Relaxed surfaces of InGe6Se8 (R-3)

Miller indices refer to the conventional cell with roughly a = 9.4 Å, c = 15.6 Å. A slab's termination, or an adsorbate's site, needn't be the most stable one. Unless it was free, the lattice is the bulk crystal's, which may come from another functional.

A (0001) slab (12 Ge, 2 In and 16 Se atoms), relaxed in r2SCAN+rVV10:
30
Lattice="9.2455 0 0 -4.6227 8.0068 0 0 0 22.3822" pbc="T T F"
Se 0.844 2.163 7.157
Se -3.171 6.194 7.157
Se 2.327 7.656 7.157
Se 4.623 2.669 7.74
Ge -1.126 3.423 8.209
Ge 2.221 5.32 8.209
Ge -1.095 7.27 8.209
In 0 0 8.634
Ge 5.707 0.752 9.01
Ge 2.42 2.689 9.01
Ge 5.741 4.567 9.01
Se 0 5.338 9.435
Se 2.334 0.353 10.101
Se 7.773 1.844 10.101
Se 3.762 5.809 10.101
Se 1.472 3.494 12.281
Se -2.334 4.985 12.281
Se 0.861 7.535 12.281
Se 0 0 12.947
Ge 3.504 0.771 13.373
Ge 6.825 2.649 13.373
Ge 3.538 4.586 13.373
In 0 5.338 13.748
Ge 7.024 0.018 14.173
Ge 1.126 1.914 14.173
Ge 5.718 6.074 14.173
Se 4.623 2.669 14.642
Se -0.844 3.175 15.225
Se 2.296 5.688 15.225
Se -1.451 7.151 15.225

A (0001) slab with Ge4InSe4 beyond the crystal's formula (34 Ge, 6 In and 44 Se atoms), relaxed in r2SCAN+rVV10:
84
Lattice="9.2455 0 0 0 16.0136 0 0 0 27.4933" pbc="T T F"
Se 5.503 9.994 6.841
Se 1.503 14.242 6.95
Se 2.438 7.643 7.004
Se 0.744 2.032 7.152
Se 0.135 10.64 7.411
Se 6.054 5.885 7.712
Ge 3.723 15.213 7.787
Ge 3.55 11.37 7.906
Ge 6.857 13.12 8.035
Ge 2.39 5.339 8.106
Ge 8.167 7.254 8.084
Ge 8.135 3.288 8.354
Ge 7.152 10.666 8.482
In 4.654 8.017 8.61
Ge 1.162 8.746 8.823
Ge 1.223 12.549 8.756
In 0.341 15.92 8.785
Se 4.649 13.251 9.204
Se 0.13 5.384 9.264
Ge 1.918 2.55 9.384
Ge 5.358 4.478 9.711
Se 2.742 0.152 9.937
Se 3.176 9.92 9.902
Se 8.372 13.833 9.876
Se 7.069 8.711 9.958
Se 3.549 6.086 10.272
Se 8.857 2.045 10.414
Se 6.936 5.322 11.719
Se 5.555 15.435 12.131
Se 5.992 11.52 12.317
Se 2.283 12.852 12.285
Se 0.788 7.504 12.442
Se 1.985 3.796 12.504
Se 4.452 8.229 12.732
Se 0.188 15.963 12.946
Ge 3.6 0.704 13.225
Ge 7.93 8.781 13.228
Ge 8.099 12.663 13.226
Ge 6.879 2.392 13.288
Ge 5.538 6.171 13.427
Ge 2.113 10.74 13.542
In 0 5.338 13.747
In 4.623 13.345 13.747
Ge 7.132 15.95 13.952
Ge 3.707 4.505 14.067
Ge 2.366 8.284 14.205
Ge 1.315 1.895 14.265
Ge 5.646 9.971 14.268
Ge 1.146 14.026 14.267
Se 9.058 10.727 14.547
Se 4.793 2.447 14.761
Se 7.261 6.88 14.989
Se 8.458 3.171 15.051
Se 6.962 13.838 15.208
Se 3.253 15.169 15.176
Se 3.691 11.254 15.362
Se 2.309 5.353 15.774
Se 0.389 8.63 17.079
Se 5.696 4.59 17.222
Se 2.177 1.964 17.535
Se 6.069 0.756 17.591
Se 6.503 10.524 17.557
Se 0.874 12.856 17.617
Ge 3.887 6.198 17.782
Ge 7.327 8.126 18.11
Se 9.115 5.292 18.229
Se 4.597 13.438 18.29
Ge 8.084 1.93 18.67
In 8.905 10.77 18.709
Ge 8.023 14.14 18.737
In 4.591 2.659 18.884
Ge 2.093 0.01 19.011
Ge 1.11 7.387 19.139
Ge 1.078 3.421 19.409
Ge 6.856 5.337 19.387
Ge 2.389 13.57 19.458
Ge 5.696 15.319 19.588
Ge 5.522 11.477 19.706
Se 3.192 4.79 19.781
Se 9.11 0.036 20.082
Se 8.502 8.644 20.341
Se 6.807 3.032 20.489
Se 7.743 12.448 20.544
Se 3.743 0.682 20.652

A (0001) slab with Ge2InSe6 beyond the crystal's formula (32 Ge, 6 In and 46 Se atoms), relaxed in r2SCAN+rVV10:
84
Lattice="9.2455 0 0 0 16.0136 0 0 0 27.4933" pbc="T T F"
Se 1.81 14.303 6.559
Se 5.983 6.347 6.713
Se 2.177 7.841 7.061
Se 4.233 2.71 7.169
Se 4.865 10.62 7.188
Se 0.006 2.207 7.314
Se 9.047 10.767 7.41
Ge 3.735 15.279 7.832
Ge 1.983 5.387 7.912
Ge 7.976 7.432 7.947
Ge 5.42 4.505 8.135
Ge 1.075 12.73 8.111
In 4.434 8.15 8.432
Ge 2.271 2.829 8.737
Ge 3.303 11.71 8.74
Ge 7.786 3.523 8.785
Ge 0.827 8.906 8.872
Ge 6.795 11.052 8.947
In 9.227 0.281 9.298
Se 9.031 5.56 9.388
Se 4.536 13.539 9.493
Se 8.766 13.763 9.593
Se 3.888 5.649 9.7
Se 2.54 0.566 9.762
Se 6.699 8.559 9.779
Se 2.836 9.862 10.204
Se 7.499 1.894 10.471
Se 0.829 7.483 12.189
Se 5.43 15.499 12.173
Se 1.425 3.502 12.27
Se 6.906 4.936 12.322
Se 6.034 11.51 12.256
Se 2.294 12.901 12.355
Se 4.684 7.988 12.878
Se 0.1 15.974 12.894
Ge 3.518 4.607 13.247
Ge 8.134 12.64 13.214
Ge 3.477 0.753 13.314
Ge 8.075 8.756 13.306
Ge 6.811 2.667 13.528
Ge 2.185 10.672 13.571
In 0 5.338 13.747
In 4.623 13.345 13.747
Ge 7.06 0.004 13.922
Ge 2.434 8.009 13.965
Ge 1.171 1.919 14.187
Ge 5.728 6.069 14.246
Ge 5.768 9.923 14.18
Ge 1.111 14.05 14.279
Se 4.562 2.688 14.615
Se 9.146 10.715 14.6
Se 6.952 13.788 15.138
Se 2.339 5.74 15.171
Se 7.821 7.174 15.223
Se 3.212 15.179 15.237
Se 8.417 3.192 15.304
Se 3.815 11.191 15.32
Se 1.746 8.782 17.022
Se 6.409 0.814 17.289
Se 2.546 2.117 17.715
Se 6.705 10.11 17.731
Se 5.357 5.027 17.793
Se 0.479 12.926 17.901
Se 4.71 13.151 18
Se 0.214 5.116 18.106
In 0.018 10.394 18.196
Ge 2.451 15.637 18.546
Ge 8.419 1.77 18.622
Ge 1.46 7.153 18.709
Ge 6.975 7.846 18.756
Ge 5.943 14.979 18.753
In 4.812 2.525 19.061
Ge 3.826 6.171 19.358
Ge 8.171 13.959 19.382
Ge 1.27 3.244 19.546
Ge 7.262 5.289 19.581
Ge 5.511 11.41 19.661
Se 0.199 15.922 20.083
Se 9.24 8.469 20.179
Se 4.38 0.056 20.305
Se 5.012 7.966 20.324
Se 7.068 2.835 20.432
Se 3.262 4.329 20.781
Se 7.436 12.386 20.934

A (0001) slab with Ge2InSe6 beyond the crystal's formula (32 Ge, 6 In and 46 Se atoms), relaxed in r2SCAN+rVV10:
84
Lattice="9.2455 0 0 0 16.0136 0 0 0 27.4933" pbc="T T F"
Se 1.097 14.284 6.389
Se 5.98 6.397 6.714
Se 4.477 2.698 7.116
Se 6.239 15.612 7.122
Se 2.138 7.636 7.196
Se 4.863 10.505 7.25
Se 9.245 2.411 7.287
Se 8.994 10.64 7.526
In 8.774 15.913 7.733
Ge 2.017 5.152 7.93
Ge 7.98 7.323 8.049
Ge 5.532 4.506 8.112
Ge 0.943 12.709 8.118
Ge 6.505 13.371 8.157
In 4.398 8.019 8.532
Ge 7.745 3.492 8.768
Ge 3.312 11.693 8.753
Ge 4.99 0.982 8.92
Ge 0.813 8.783 9.001
Ge 6.8 10.822 9.017
Se 9.059 5.441 9.447
Se 4.501 13.53 9.625
Se 3.923 5.478 9.705
Se 8.725 13.961 9.664
Se 6.654 8.336 9.908
Se 2.81 9.871 10.232
Se 7.022 1.831 10.26
Se 5.479 15.448 12.148
Se 1.398 3.521 12.207
Se 6.914 4.998 12.327
Se 0.83 7.527 12.253
Se 2.281 12.886 12.332
Se 6.037 11.448 12.366
Se 0.08 15.994 12.808
Se 4.685 8.005 13.006
Ge 3.482 0.756 13.17
Ge 3.493 4.623 13.181
Ge 8.145 12.592 13.286
Ge 6.809 2.685 13.41
Ge 8.089 8.75 13.38
Ge 2.161 10.653 13.592
In 0 5.338 13.747
In 4.623 13.345 13.747
Ge 7.085 0.022 13.901
Ge 1.157 1.926 14.113
Ge 2.437 7.991 14.083
Ge 1.101 14.097 14.207
Ge 5.753 6.053 14.313
Ge 5.764 9.92 14.323
Se 4.561 2.671 14.487
Se 9.165 10.695 14.685
Se 3.209 15.242 15.127
Se 8.416 3.148 15.24
Se 2.331 5.677 15.166
Se 6.964 13.803 15.161
Se 7.847 7.154 15.287
Se 3.766 11.241 15.345
Se 2.224 8.845 17.234
Se 6.435 0.805 17.261
Se 2.591 2.339 17.585
Se 5.323 5.197 17.788
Se 0.52 12.729 17.83
Se 4.744 13.16 17.868
Se 0.186 5.235 18.046
Ge 8.432 1.893 18.492
Ge 2.445 15.867 18.476
Ge 4.256 9.693 18.573
Ge 1.5 7.184 18.726
Ge 5.933 14.996 18.74
In 4.848 2.657 18.961
Ge 2.74 13.318 19.336
Ge 1.266 3.353 19.444
Ge 3.713 6.17 19.381
Ge 8.302 13.981 19.375
Ge 7.229 5.523 19.564
In 0.471 10.776 19.76
Se 0.252 0.036 19.967
Se 4.383 0.171 20.244
Se 0.001 8.265 20.206
Se 7.107 3.04 20.297
Se 4.769 7.978 20.378
Se 3.006 11.077 20.372
Se 3.265 4.278 20.779
Se 8.149 12.405 21.104
